Relaxed structures: F-43m ZnSe(111)B on P63mc CdBr2(0001) [4H polytype]

4 cells of ZnSe(111)B on 4 of CdBr2(0001), with [1-10] along [11-20]; the film is strained by +0.0% and +0.0% in the plane and +0.1% along its normal. The learned potential PET-MAD placed the film on the substrate, for up to three pairs of terminations. DFT then relaxed up to 6 Å on each side of the interface, with the rest of the substrate held and the rest of the film rigid, and the same atoms of each slab alone.

The interface (32 Br, 16 Cd, 28 Se and 28 Zn atoms), relaxed in r2SCAN+rVV10:
104
Lattice="7.9799 0 0 -3.99 6.9108 0 0 0 60.48" pbc="T T F"
Br 0 2.3 7.668
Br 3.99 2.3 7.668
Br -1.995 5.755 7.668
Br 1.995 5.755 7.668
Cd 1.996 1.148 9.229
Cd 5.986 1.148 9.229
Cd 0.001 4.603 9.229
Cd 3.991 4.603 9.229
Br 1.995 3.451 10.79
Br 5.985 3.451 10.79
Br 0 6.907 10.79
Br 3.99 6.907 10.79
Br 1.995 1.152 13.932
Br 5.985 1.152 13.932
Br 0 4.607 13.932
Br 3.99 4.607 13.932
Cd 0 2.304 15.503
Cd 3.99 2.304 15.503
Cd -1.995 5.759 15.503
Cd 1.995 5.759 15.503
Br 0 0 17.073
Br 3.99 0 17.073
Br -1.995 3.455 17.073
Br 1.995 3.455 17.073
Br 0 2.304 20.239
Br 3.99 2.304 20.239
Br -1.995 5.759 20.239
Br 1.995 5.759 20.239
Cd 1.995 1.152 21.809
Cd 5.985 1.152 21.809
Cd 0 4.607 21.809
Cd 3.99 4.607 21.809
Br 0 0 23.38
Br 3.99 0 23.38
Br -1.995 3.455 23.38
Br 1.995 3.455 23.38
Br 5.992 1.162 26.437
Br 2.003 1.165 26.563
Br 0.009 4.616 26.563
Br 3.996 4.617 26.563
Cd -0.054 2.276 28.064
Cd 4.064 2.278 28.065
Cd 2.005 5.842 28.065
Cd -1.985 5.769 28.174
Br 2.008 3.464 29.608
Br -0.011 0.022 29.671
Br 4.025 0.023 29.672
Br -1.982 3.439 29.672
Zn 2.015 3.469 32.145
Se 5.991 1.173 32.938
Se 2.003 1.228 33.065
Se 0.064 4.595 33.052
Se 3.95 4.6 33.064
Zn -1.972 5.772 33.82
Zn -0.114 2.248 33.981
Zn 4.124 2.252 33.984
Zn 2.008 5.923 33.98
Se -1.994 5.784 36.285
Se -0.002 2.328 36.406
Se 3.994 2.327 36.408
Se 1.996 5.787 36.406
Zn 0.002 0.025 37.184
Zn 3.992 0.025 37.184
Zn -1.993 3.48 37.184
Zn 1.997 3.48 37.184
Se 0.002 0.025 39.63
Se 3.992 0.025 39.63
Se -1.993 3.48 39.63
Se 1.997 3.48 39.63
Zn 1.997 1.177 40.446
Zn 5.987 1.177 40.446
Zn 0.002 4.632 40.446
Zn 3.992 4.632 40.446
Se 1.997 1.177 42.892
Se 5.987 1.177 42.892
Se 0.002 4.632 42.892
Se 3.992 4.632 42.892
Zn 0.002 2.329 43.708
Zn 3.992 2.329 43.708
Zn -1.993 5.784 43.708
Zn 1.997 5.784 43.708
Se 0.002 2.329 46.154
Se 3.992 2.329 46.154
Se -1.993 5.784 46.154
Se 1.997 5.784 46.154
Zn 0.002 0.025 46.969
Zn 3.992 0.025 46.969
Zn -1.993 3.48 46.969
Zn 1.997 3.48 46.969
Se 0.002 0.025 49.408
Se 3.983 0.025 49.408
Se -1.997 3.489 49.408
Se 1.993 3.482 49.428
Zn 5.983 1.18 50.186
Zn 1.993 1.167 50.271
Zn -0.011 4.641 50.271
Zn 3.998 4.642 50.269
Se 1.986 0.979 52.721
Se 5.977 1.182 52.674
Se -0.185 4.74 52.719
Se 4.155 4.737 52.717
Zn 0.134 2.417 52.786
Zn 3.84 2.415 52.785
Zn 1.985 5.627 52.787

The strained slab of F-43m ZnSe(111)B alone (28 Se and 28 Zn atoms), relaxed in r2SCAN+rVV10:
56
Lattice="7.9799 0 0 -3.99 6.9108 0 0 0 33.6" pbc="T T F"
Zn 4.003 0.013 6.56
Se 3.994 4.632 7.205
Se 2.048 1.148 7.316
Se 5.946 1.152 7.327
Se 0.003 4.674 7.332
Zn 0.016 2.315 8.108
Zn 3.999 2.486 8.257
Zn -2.125 5.699 8.258
Zn 2.138 5.702 8.261
Se 0.003 2.326 10.562
Se 3.993 2.328 10.681
Se -1.993 5.782 10.682
Se 2 5.782 10.684
Zn 0.004 0.023 11.462
Zn 3.994 0.023 11.462
Zn -1.991 3.478 11.462
Zn 1.999 3.478 11.462
Se 0.004 0.023 13.908
Se 3.994 0.023 13.908
Se -1.991 3.478 13.908
Se 1.999 3.478 13.908
Zn 1.999 1.174 14.724
Zn 5.989 1.174 14.724
Zn 0.004 4.63 14.724
Zn 3.994 4.63 14.724
Se 1.999 1.174 17.17
Se 5.989 1.174 17.17
Se 0.004 4.63 17.17
Se 3.994 4.63 17.17
Zn 0.004 2.326 17.986
Zn 3.994 2.326 17.986
Zn -1.991 5.782 17.986
Zn 1.999 5.782 17.986
Se 0.004 2.326 20.432
Se 3.994 2.326 20.432
Se -1.991 5.782 20.432
Se 1.999 5.782 20.432
Zn 0.004 0.023 21.247
Zn 3.994 0.023 21.247
Zn -1.991 3.478 21.247
Zn 1.999 3.478 21.247
Se 0.005 0.023 23.686
Se 3.986 0.022 23.686
Se -1.995 3.486 23.686
Se 1.996 3.48 23.707
Zn 1.996 1.165 24.549
Zn 5.986 1.178 24.464
Zn -0.009 4.638 24.549
Zn 4.001 4.639 24.547
Se 1.988 0.977 26.999
Se 5.979 1.18 26.952
Se -0.183 4.737 26.997
Se 4.158 4.735 26.995
Zn 0.136 2.415 27.064
Zn 3.842 2.412 27.063
Zn 1.987 5.624 27.065

The interface (32 Br, 16 Cd, 28 Se and 28 Zn atoms), relaxed in r2SCAN+rVV10:
104
Lattice="7.9799 0 0 -3.99 6.9108 0 0 0 60.48" pbc="T T F"
Br 0 2.3 6.576
Br 3.99 2.3 6.576
Br -1.995 5.755 6.576
Br 1.995 5.755 6.576
Cd 1.996 1.148 8.137
Cd 5.986 1.148 8.137
Cd 0.001 4.603 8.137
Cd 3.991 4.603 8.137
Br 1.995 3.451 9.698
Br 5.985 3.451 9.698
Br 0 6.907 9.698
Br 3.99 6.907 9.698
Br 1.995 1.152 12.84
Br 5.985 1.152 12.84
Br 0 4.607 12.84
Br 3.99 4.607 12.84
Cd 0 2.304 14.411
Cd 3.99 2.304 14.411
Cd -1.995 5.759 14.411
Cd 1.995 5.759 14.411
Br 0 0 15.981
Br 3.99 0 15.981
Br -1.995 3.455 15.981
Br 1.995 3.455 15.981
Br 0 2.304 19.146
Br 3.99 2.304 19.146
Br -1.995 5.759 19.146
Br 1.995 5.759 19.146
Cd 1.995 1.152 20.717
Cd 5.985 1.152 20.717
Cd 0 4.607 20.717
Cd 3.99 4.607 20.717
Br 0 0 22.288
Br 3.99 0 22.288
Br -1.995 3.455 22.288
Br 1.995 3.455 22.288
Br 1.981 1.125 25.417
Br 5.971 1.113 25.423
Br -0.005 4.587 25.422
Br 3.965 4.586 25.423
Cd -0.015 2.276 26.976
Cd 3.979 2.275 26.976
Cd -2.008 5.726 26.976
Cd 1.981 5.729 27.003
Br 1.984 3.408 28.546
Br 5.973 3.422 28.529
Br -0.025 6.885 28.549
Br 3.992 6.886 28.548
Se 5.966 1.042 31.641
Se 0.027 4.575 31.641
Se 3.92 4.579 31.641
Zn 1.974 5.703 32.626
Zn -0.459 2.5 32.669
Zn 4.409 2.5 32.664
Zn -2.015 5.192 32.665
Se -0.007 2.234 35.043
Se 3.947 2.234 35.039
Se -2.02 5.718 35.041
Se 1.97 5.699 35.07
Zn 1.972 3.417 35.862
Zn 5.961 3.394 35.871
Zn -0.004 6.839 35.862
Zn 3.947 6.838 35.862
Se 1.965 3.398 38.306
Se 5.955 3.398 38.306
Se -0.03 6.853 38.306
Se 3.96 6.853 38.306
Zn 1.965 1.094 39.122
Zn 5.955 1.094 39.122
Zn -0.03 4.55 39.122
Zn 3.96 4.55 39.122
Se 1.965 1.094 41.568
Se 5.955 1.094 41.568
Se -0.03 4.55 41.568
Se 3.96 4.55 41.568
Zn -0.03 2.246 42.384
Zn 3.96 2.246 42.384
Zn -2.025 5.701 42.384
Zn 1.965 5.701 42.384
Se -0.03 2.246 44.83
Se 3.96 2.246 44.83
Se -2.025 5.701 44.83
Se 1.965 5.701 44.83
Zn 1.965 3.398 45.646
Zn 5.955 3.398 45.646
Zn -0.03 6.853 45.646
Zn 3.96 6.853 45.646
Se 1.965 3.398 48.092
Se 5.955 3.398 48.092
Se -0.03 6.853 48.092
Se 3.96 6.853 48.092
Zn 5.954 1.088 48.817
Zn -0.024 4.554 48.814
Zn 3.953 4.553 48.817
Zn 1.965 1.094 49.177
Se 5.95 1.103 51.236
Se -0.044 4.559 51.229
Se 3.954 4.562 51.23
Zn 1.953 5.708 51.464
Se 1.958 1.1 51.834
Zn -0.274 2.396 52.391
Zn 4.177 2.39 52.376
Zn -2.032 5.447 52.39
Se 5.936 3.409 53.908

The strained slab of F-43m ZnSe(111)B alone (28 Se and 28 Zn atoms), relaxed in r2SCAN+rVV10:
56
Lattice="7.9799 0 0 -3.99 6.9108 0 0 0 35.84" pbc="T T F"
Se 5.963 1.035 6.779
Se 0.023 4.567 6.78
Se 3.919 4.571 6.779
Zn -0.466 2.494 7.816
Zn 4.412 2.496 7.813
Zn -2.018 5.181 7.813
Zn 1.972 5.695 7.769
Se -0.01 2.228 10.191
Se 3.947 2.228 10.188
Se -2.022 5.712 10.189
Se 1.969 5.693 10.216
Zn 1.97 3.412 11.01
Zn 5.959 3.388 11.021
Zn -0.006 6.833 11.01
Zn 3.946 6.832 11.01
Se 1.966 3.388 13.455
Se 5.955 3.388 13.455
Se -0.029 6.843 13.455
Se 3.961 6.843 13.455
Zn 1.966 1.084 14.271
Zn 5.955 1.084 14.271
Zn -0.029 4.539 14.271
Zn 3.961 4.539 14.271
Se 1.966 1.084 16.717
Se 5.955 1.084 16.717
Se -0.029 4.539 16.717
Se 3.961 4.539 16.717
Zn -0.029 2.236 17.533
Zn 3.961 2.236 17.533
Zn -2.024 5.691 17.533
Zn 1.966 5.691 17.533
Se -0.029 2.236 19.979
Se 3.961 2.236 19.979
Se -2.024 5.691 19.979
Se 1.966 5.691 19.979
Zn 1.966 3.388 20.794
Zn 5.955 3.388 20.794
Zn -0.029 6.843 20.794
Zn 3.961 6.843 20.794
Se 1.966 3.388 23.241
Se 5.955 3.388 23.241
Se -0.029 6.843 23.241
Se 3.961 6.843 23.241
Zn 5.955 1.078 23.966
Zn -0.023 4.543 23.963
Zn 3.954 4.543 23.966
Zn 1.966 1.083 24.326
Se 5.951 1.092 26.384
Se -0.043 4.549 26.378
Se 3.955 4.552 26.379
Zn 1.954 5.697 26.613
Se 1.959 1.09 26.983
Zn -0.273 2.385 27.54
Zn 4.178 2.38 27.525
Zn -2.031 5.437 27.539
Se 5.937 3.399 29.057
